Relaxed structures from a DFT study of SiH2CH3 adsorbed on Co/Si-terminated CoSi(100)

They can include metastable forms and reference structures, such as a clean host or a free molecule. Learned potentials proposed many of the starting structures, and made any amorphous part.

A slab (CCo48H5Si49), relaxed in rev-vdW-DF2 with the first 48 atoms held:
103
Lattice="12.4992 0 0 -3.1248 9.3744 0 0 0 25" pbc="T T F"
Co 0 2.219 6
Co 6.25 2.219 6
Co 3.125 5.344 6
Co 9.374 5.344 6
Co 0 8.469 6
Co 6.25 8.469 6
Si 0.983 0 6.055
Si 7.232 0 6.055
Si 4.107 3.125 6.055
Si 10.357 3.125 6.055
Si 0.983 6.25 6.055
Si 7.232 6.25 6.055
Si 4.687 0.58 6.874
Si 10.937 0.58 6.874
Co 2.468 1.562 6.929
Co 8.718 1.562 6.929
Si 1.562 3.704 6.874
Si 7.812 3.704 6.874
Co -0.657 4.687 6.929
Co 5.593 4.687 6.929
Si -1.562 6.829 6.874
Si 4.687 6.829 6.874
Co 2.468 7.812 6.929
Co 8.718 7.812 6.929
Co 4.687 2.468 8.21
Co 10.937 2.468 8.21
Co 1.562 5.593 8.21
Co 7.812 5.593 8.21
Co -1.562 8.718 8.21
Co 4.687 8.718 8.21
Si 0.58 1.562 8.264
Si 6.829 1.562 8.264
Si 3.704 4.687 8.264
Si 9.954 4.687 8.264
Si 0.58 7.812 8.264
Si 6.829 7.812 8.264
Co 5.344 0 9.139
Co 11.594 0 9.139
Si 3.125 0.983 9.084
Si 9.374 0.983 9.084
Co 2.219 3.125 9.139
Co 8.469 3.125 9.139
Si 0 4.107 9.084
Si 6.25 4.107 9.084
Co -0.906 6.25 9.139
Co 5.344 6.25 9.139
Si 3.125 7.232 9.084
Si 9.374 7.232 9.084
Co 0.011 2.212 10.423
Co 6.258 2.211 10.421
Co 9.388 5.344 10.425
Co 3.142 5.353 10.43
Co 0.009 8.464 10.421
Co 6.249 8.462 10.442
Si 4.106 3.129 10.479
Si 10.356 3.123 10.492
Si 0.981 6.253 10.493
Si 7.235 6.253 10.497
Si -2.14 9.368 10.496
Si 4.109 9.366 10.51
Si 4.694 0.562 11.312
Si 10.948 0.566 11.302
Co 2.485 1.531 11.307
Co 8.738 1.527 11.323
Si 1.567 3.683 11.303
Si 7.823 3.711 11.285
Co -0.644 4.658 11.311
Co 5.611 4.663 11.297
Si -1.549 6.82 11.305
Si 4.707 6.836 11.304
Co 2.481 7.809 11.332
Co 8.745 7.785 11.314
Co 4.711 2.483 12.59
Co 10.988 2.488 12.607
Co 1.593 5.588 12.597
Co 7.861 5.62 12.618
Co -1.492 8.742 12.624
Si 6.821 1.604 12.732
Co 4.758 8.76 12.734
Si 0.612 1.548 12.837
Si 3.741 4.641 12.84
Si 9.989 4.675 12.86
Si 0.625 7.795 12.875
Si 6.882 7.783 12.861
Co 2.216 3.057 13.419
Co 8.455 3.087 13.373
Co -0.902 6.199 13.402
Co 5.325 6.197 13.397
Si 3.189 7.098 13.404
Co 8.483 9.319 13.401
Si 3.229 0.942 13.467
Si 9.502 0.945 13.477
Si 0.09 4.059 13.478
Si 6.339 4.074 13.457
Si 9.486 7.197 13.479
Co 2.285 9.285 13.515
Si 4.052 9.282 14.959
H 5.435 0.06 15.085
H 7.512 1.272 15.522
H 4.246 7.057 16.154
C 4.525 8.101 16.354
H 5.616 8.145 16.505
H 4.037 8.431 17.284

A slab (CCo48H5Si49), relaxed in rev-vdW-DF2 with the first 48 atoms held:
103
Lattice="12.4992 0 0 -3.1248 9.3744 0 0 0 25" pbc="T T F"
Co 0 2.219 6
Co 6.25 2.219 6
Co 3.125 5.344 6
Co 9.374 5.344 6
Co 0 8.469 6
Co 6.25 8.469 6
Si 0.983 0 6.055
Si 7.232 0 6.055
Si 4.107 3.125 6.055
Si 10.357 3.125 6.055
Si 0.983 6.25 6.055
Si 7.232 6.25 6.055
Si 4.687 0.58 6.874
Si 10.937 0.58 6.874
Co 2.468 1.562 6.929
Co 8.718 1.562 6.929
Si 1.562 3.704 6.874
Si 7.812 3.704 6.874
Co -0.657 4.687 6.929
Co 5.593 4.687 6.929
Si -1.562 6.829 6.874
Si 4.687 6.829 6.874
Co 2.468 7.812 6.929
Co 8.718 7.812 6.929
Co 4.687 2.468 8.21
Co 10.937 2.468 8.21
Co 1.562 5.593 8.21
Co 7.812 5.593 8.21
Co -1.562 8.718 8.21
Co 4.687 8.718 8.21
Si 0.58 1.562 8.264
Si 6.829 1.562 8.264
Si 3.704 4.687 8.264
Si 9.954 4.687 8.264
Si 0.58 7.812 8.264
Si 6.829 7.812 8.264
Co 5.344 0 9.139
Co 11.594 0 9.139
Si 3.125 0.983 9.084
Si 9.374 0.983 9.084
Co 2.219 3.125 9.139
Co 8.469 3.125 9.139
Si 0 4.107 9.084
Si 6.25 4.107 9.084
Co -0.906 6.25 9.139
Co 5.344 6.25 9.139
Si 3.125 7.232 9.084
Si 9.374 7.232 9.084
Co 0.009 2.211 10.422
Co 6.26 2.213 10.423
Co 3.138 5.344 10.425
Co 9.392 5.353 10.432
Co -0.003 8.462 10.443
Co 6.259 8.464 10.421
Si 4.107 3.124 10.492
Si 10.356 3.128 10.48
Si 0.985 6.253 10.498
Si 7.231 6.252 10.491
Si -2.142 9.366 10.512
Si 4.11 9.368 10.495
Si 4.699 0.568 11.299
Si 10.944 0.563 11.313
Co 2.487 1.527 11.32
Co 8.735 1.531 11.306
Si 1.571 3.709 11.285
Si 7.817 3.684 11.303
Co -0.64 4.664 11.298
Co 5.606 4.659 11.312
Si -1.541 6.838 11.305
Si 4.699 6.82 11.305
Co 2.494 7.785 11.314
Co 8.73 7.809 11.33
Co 4.739 2.49 12.606
Co 10.963 2.481 12.593
Co 1.613 5.617 12.618
Co 7.841 5.589 12.596
Co 4.756 8.743 12.623
Si 0.575 1.596 12.747
Co -1.495 8.762 12.744
Si 6.862 1.55 12.837
Si 9.993 4.639 12.841
Si 3.741 4.674 12.863
Si 0.632 7.783 12.862
Si 6.871 7.796 12.865
Co 2.205 3.082 13.373
Co 8.466 3.058 13.419
Co -0.926 6.201 13.401
Co 5.347 6.2 13.403
Si 9.436 7.089 13.398
Co 2.233 9.321 13.398
Si 3.255 0.944 13.464
Si 9.476 0.942 13.466
Si 0.088 4.076 13.454
Si 6.339 4.061 13.48
Si 3.236 7.198 13.48
Co 8.534 9.28 13.514
Si -2.239 9.162 15.002
H 11.65 0.003 15.085
H 1.246 2.203 15.725
H -2.035 7.952 15.872
C 1.371 1.203 16.169
H 2.412 1.094 16.508
H 0.715 1.125 17.052

A slab (CCo48H5Si49), relaxed in rev-vdW-DF2 with the first 48 atoms held:
103
Lattice="12.4992 0 0 -3.1248 9.3744 0 0 0 25" pbc="T T F"
Co 0 2.219 6
Co 6.25 2.219 6
Co 3.125 5.344 6
Co 9.374 5.344 6
Co 0 8.469 6
Co 6.25 8.469 6
Si 0.983 0 6.055
Si 7.232 0 6.055
Si 4.107 3.125 6.055
Si 10.357 3.125 6.055
Si 0.983 6.25 6.055
Si 7.232 6.25 6.055
Si 4.687 0.58 6.874
Si 10.937 0.58 6.874
Co 2.468 1.562 6.929
Co 8.718 1.562 6.929
Si 1.562 3.704 6.874
Si 7.812 3.704 6.874
Co -0.657 4.687 6.929
Co 5.593 4.687 6.929
Si -1.562 6.829 6.874
Si 4.687 6.829 6.874
Co 2.468 7.812 6.929
Co 8.718 7.812 6.929
Co 4.687 2.468 8.21
Co 10.937 2.468 8.21
Co 1.562 5.593 8.21
Co 7.812 5.593 8.21
Co -1.562 8.718 8.21
Co 4.687 8.718 8.21
Si 0.58 1.562 8.264
Si 6.829 1.562 8.264
Si 3.704 4.687 8.264
Si 9.954 4.687 8.264
Si 0.58 7.812 8.264
Si 6.829 7.812 8.264
Co 5.344 0 9.139
Co 11.594 0 9.139
Si 3.125 0.983 9.084
Si 9.374 0.983 9.084
Co 2.219 3.125 9.139
Co 8.469 3.125 9.139
Si 0 4.107 9.084
Si 6.25 4.107 9.084
Co -0.906 6.25 9.139
Co 5.344 6.25 9.139
Si 3.125 7.232 9.084
Si 9.374 7.232 9.084
Co 0.011 2.212 10.423
Co 6.258 2.211 10.421
Co 9.388 5.344 10.425
Co 3.142 5.353 10.43
Co 0.009 8.464 10.422
Co 6.249 8.462 10.442
Si 4.106 3.129 10.479
Si 10.356 3.123 10.492
Si 0.981 6.253 10.493
Si 7.235 6.253 10.497
Si -2.14 9.368 10.496
Si 4.108 9.366 10.51
Si 4.694 0.562 11.312
Si 10.948 0.566 11.302
Co 2.485 1.531 11.307
Co 8.738 1.527 11.322
Si 1.567 3.683 11.303
Si 7.823 3.71 11.285
Co -0.644 4.658 11.311
Co 5.611 4.663 11.297
Si -1.549 6.82 11.305
Si 4.707 6.836 11.303
Co 2.481 7.809 11.332
Co 8.745 7.785 11.314
Co 4.711 2.483 12.59
Co 10.988 2.488 12.606
Co 1.592 5.588 12.597
Co 7.861 5.619 12.617
Co -1.492 8.742 12.624
Si 6.821 1.604 12.732
Co 4.758 8.76 12.735
Si 0.612 1.548 12.837
Si 3.741 4.641 12.84
Si 9.989 4.675 12.86
Si 0.625 7.795 12.875
Si 6.882 7.783 12.861
Co 2.216 3.057 13.419
Co 8.455 3.086 13.373
Co -0.902 6.198 13.402
Co 5.325 6.197 13.397
Si 3.189 7.098 13.404
Co 8.482 9.319 13.401
Si 3.229 0.942 13.467
Si 9.502 0.944 13.476
Si 0.09 4.059 13.478
Si 6.339 4.074 13.457
Si 9.486 7.197 13.479
Co 2.284 9.285 13.516
Si 4.051 9.28 14.96
H 5.435 0.065 15.085
H 7.518 1.269 15.521
H 4.208 7.059 16.171
C 4.517 8.098 16.355
H 5.611 8.115 16.486
H 4.055 8.447 17.292

A slab (CCo48H5Si49), relaxed in rev-vdW-DF2 with the first 48 atoms held:
103
Lattice="12.4992 0 0 -3.1248 9.3744 0 0 0 25" pbc="T T F"
Co 0 2.219 6
Co 6.25 2.219 6
Co 3.125 5.344 6
Co 9.374 5.344 6
Co 0 8.469 6
Co 6.25 8.469 6
Si 0.983 0 6.055
Si 7.232 0 6.055
Si 4.107 3.125 6.055
Si 10.357 3.125 6.055
Si 0.983 6.25 6.055
Si 7.232 6.25 6.055
Si 4.687 0.58 6.874
Si 10.937 0.58 6.874
Co 2.468 1.562 6.929
Co 8.718 1.562 6.929
Si 1.562 3.704 6.874
Si 7.812 3.704 6.874
Co -0.657 4.687 6.929
Co 5.593 4.687 6.929
Si -1.562 6.829 6.874
Si 4.687 6.829 6.874
Co 2.468 7.812 6.929
Co 8.718 7.812 6.929
Co 4.687 2.468 8.21
Co 10.937 2.468 8.21
Co 1.562 5.593 8.21
Co 7.812 5.593 8.21
Co -1.562 8.718 8.21
Co 4.687 8.718 8.21
Si 0.58 1.562 8.264
Si 6.829 1.562 8.264
Si 3.704 4.687 8.264
Si 9.954 4.687 8.264
Si 0.58 7.812 8.264
Si 6.829 7.812 8.264
Co 5.344 0 9.139
Co 11.594 0 9.139
Si 3.125 0.983 9.084
Si 9.374 0.983 9.084
Co 2.219 3.125 9.139
Co 8.469 3.125 9.139
Si 0 4.107 9.084
Si 6.25 4.107 9.084
Co -0.906 6.25 9.139
Co 5.344 6.25 9.139
Si 3.125 7.232 9.084
Si 9.374 7.232 9.084
Co 0.012 2.225 10.427
Co 6.26 2.216 10.424
Co 3.142 5.34 10.421
Co 9.386 5.347 10.416
Co 0.013 8.464 10.42
Co 6.261 8.467 10.426
Si 7.231 0 10.492
Si 4.111 3.121 10.493
Si 10.36 3.132 10.495
Si 0.984 6.253 10.486
Si 7.233 6.251 10.495
Si -2.141 9.367 10.49
Si 4.69 0.566 11.303
Si 10.939 0.585 11.297
Co 2.485 1.531 11.306
Co 8.729 1.543 11.306
Si 1.581 3.689 11.299
Si 7.816 3.696 11.297
Co -0.647 4.681 11.344
Co 5.613 4.663 11.31
Si -1.557 6.807 11.338
Si 4.691 6.821 11.302
Co 2.483 7.786 11.305
Co 8.726 7.789 11.327
Co 4.73 2.481 12.611
Co 10.983 2.506 12.614
Co 1.627 5.606 12.585
Co 7.862 5.606 12.607
Co -1.539 8.705 12.591
Co 4.725 8.743 12.61
Si 0.619 1.534 12.845
Si 3.742 4.666 12.841
Si 9.979 4.675 12.837
Si 0.599 7.775 12.843
Si 6.842 7.806 12.835
Si 6.853 1.543 12.851
Co 2.23 3.061 13.401
Co 8.456 3.078 13.404
Co 5.336 6.199 13.407
Co 2.2 9.316 13.406
Co 8.431 9.368 13.389
Si 3.205 0.916 13.467
Si 9.458 0.965 13.463
Si 0.136 4.032 13.47
Si 6.345 4.072 13.47
Co -0.83 6.106 13.521
Si 3.217 7.196 13.467
Si 9.356 7.246 13.557
H -0.432 6.179 15.048
Si -1.987 6.633 15.48
H 9.39 4.463 15.946
H -1.61 7.834 16.288
C 9.813 5.271 16.564
H 10.602 4.839 17.201
H 9.018 5.667 17.213

A slab (CCo48H5Si49), relaxed in rev-vdW-DF2 with the first 48 atoms held:
103
Lattice="12.4992 0 0 -3.1248 9.3744 0 0 0 25" pbc="T T F"
Co 0 2.219 6
Co 6.25 2.219 6
Co 3.125 5.344 6
Co 9.374 5.344 6
Co 0 8.469 6
Co 6.25 8.469 6
Si 0.983 0 6.055
Si 7.232 0 6.055
Si 4.107 3.125 6.055
Si 10.357 3.125 6.055
Si 0.983 6.25 6.055
Si 7.232 6.25 6.055
Si 4.687 0.58 6.874
Si 10.937 0.58 6.874
Co 2.468 1.562 6.929
Co 8.718 1.562 6.929
Si 1.562 3.704 6.874
Si 7.812 3.704 6.874
Co -0.657 4.687 6.929
Co 5.593 4.687 6.929
Si -1.562 6.829 6.874
Si 4.687 6.829 6.874
Co 2.468 7.812 6.929
Co 8.718 7.812 6.929
Co 4.687 2.468 8.21
Co 10.937 2.468 8.21
Co 1.562 5.593 8.21
Co 7.812 5.593 8.21
Co -1.562 8.718 8.21
Co 4.687 8.718 8.21
Si 0.58 1.562 8.264
Si 6.829 1.562 8.264
Si 3.704 4.687 8.264
Si 9.954 4.687 8.264
Si 0.58 7.812 8.264
Si 6.829 7.812 8.264
Co 5.344 0 9.139
Co 11.594 0 9.139
Si 3.125 0.983 9.084
Si 9.374 0.983 9.084
Co 2.219 3.125 9.139
Co 8.469 3.125 9.139
Si 0 4.107 9.084
Si 6.25 4.107 9.084
Co -0.906 6.25 9.139
Co 5.344 6.25 9.139
Si 3.125 7.232 9.084
Si 9.374 7.232 9.084
Co -0.005 2.212 10.44
Co 6.265 2.216 10.43
Co 3.134 5.341 10.422
Co 9.384 5.351 10.439
Co 0.013 8.46 10.42
Co 6.262 8.466 10.422
Si 4.111 3.127 10.487
Si 10.355 3.124 10.511
Si 0.98 6.249 10.492
Si 7.236 6.258 10.506
Si -2.138 9.37 10.484
Si 4.105 9.37 10.484
Si 4.694 0.565 11.301
Si 10.947 0.594 11.298
Co 2.5 1.534 11.291
Co 8.74 1.549 11.285
Si 1.566 3.7 11.292
Si 7.815 3.705 11.307
Co -0.65 4.647 11.331
Co 5.612 4.661 11.308
Si -1.554 6.816 11.306
Si 4.693 6.811 11.301
Co 2.485 7.784 11.313
Co 8.716 7.827 11.358
Co 4.726 2.492 12.603
Co 1.609 5.615 12.604
Co 7.862 5.616 12.635
Co -1.51 8.731 12.598
Co 4.715 8.722 12.601
Si 0.655 1.514 12.77
Si 6.836 1.556 12.826
Co 10.999 2.445 12.769
Si 3.734 4.674 12.848
Si 0.611 7.798 12.845
Si 9.988 4.667 12.873
Si 6.863 7.777 12.865
Si 9.352 0.89 13.371
Co 2.212 3.071 13.38
Co 8.454 3.057 13.41
Co -0.912 6.208 13.409
Co 5.335 6.196 13.408
Co 2.212 9.322 13.406
Si 3.223 0.947 13.471
Si 0.105 4.088 13.474
Si 6.34 4.072 13.472
Si 3.215 7.185 13.48
Si 9.478 7.201 13.494
Co 8.466 9.331 13.52
Si 11.322 1.656 15.02
H 8.507 9.309 15.091
H 1.171 2.129 15.814
H 10.07 1.686 15.864
C 0.157 2.238 16.23
H 0.006 3.29 16.515
H 0.067 1.618 17.136
